Relaxed crystal structures

CuBe3GaO5 (R3m), relaxed in r2SCAN:
{"group": "R3m", "cell": {"a": 2.809, "c": 36.906}, "sites": [["Ga", "3a", 0, 0, 0], ["Cu", "3a", 0, 0, 0.254], ["Be", "3a", 0, 0, 0.74], ["Be", "3a", 0, 0, 0.1314], ["Be", "3a", 0, 0, 0.8567], ["O", "3a", 0, 0, 0.6957], ["O", "3a", 0, 0, 0.087], ["O", "3a", 0, 0, 0.8121], ["O", "3a", 0, 0, 0.2032], ["O", "3a", 0, 0, 0.3044]]}

CuBe3GaO5 (P3m1), relaxed in r2SCAN:
{"group": "P3m1", "cell": {"a": 2.809, "c": 24.616}, "sites": [["Ga", "1a", 0, 0, 0], ["Ga", "1a", 0, 0, 0.7623], ["Cu", "1b", "1/3", "2/3", 0.6434], ["Cu", "1c", "2/3", "1/3", 0.8812], ["Be", "1b", "1/3", "2/3", 0.1099], ["Be", "1a", 0, 0, 0.1971], ["Be", "1b", "1/3", "2/3", 0.2846], ["Be", "1a", 0, 0, 0.3721], ["Be", "1b", "1/3", "2/3", 0.4596], ["Be", "1a", 0, 0, 0.5474], ["O", "1b", "1/3", "2/3", 0.0435], ["O", "1a", 0, 0, 0.1305], ["O", "1b", "1/3", "2/3", 0.2181], ["O", "1a", 0, 0, 0.3056], ["O", "1b", "1/3", "2/3", 0.3931], ["O", "1a", 0, 0, 0.4806], ["O", "1b", "1/3", "2/3", 0.5671], ["O", "1b", "1/3", "2/3", 0.7188], ["O", "1c", "2/3", "1/3", 0.8056], ["O", "1c", "2/3", "1/3", 0.9566]]}

CuBe3GaO5 (R3m), relaxed in HSEsol:
{"group": "R3m", "cell": {"a": 2.786, "c": 36.534}, "sites": [["Ga", "3a", 0, 0, 0], ["Cu", "3a", 0, 0, 0.1374], ["Be", "3a", 0, 0, 0.74], ["Be", "3a", 0, 0, 0.8684], ["Be", "3a", 0, 0, 0.2601], ["O", "3a", 0, 0, 0.6957], ["O", "3a", 0, 0, 0.0867], ["O", "3a", 0, 0, 0.1883], ["O", "3a", 0, 0, 0.9129], ["O", "3a", 0, 0, 0.3044]]}

LiBe2GaO4 (I-42m), relaxed in r2SCAN:
{"group": "I-42m", "cell": {"a": 4.031, "c": 8.361}, "sites": [["Ga", "2a", 0, 0, 0], ["Li", "2b", 0, 0, 0.5], ["Be", "4d", 0, 0.5, 0.25], ["O", "8i", 0.2467, 0.2467, 0.1429]]}
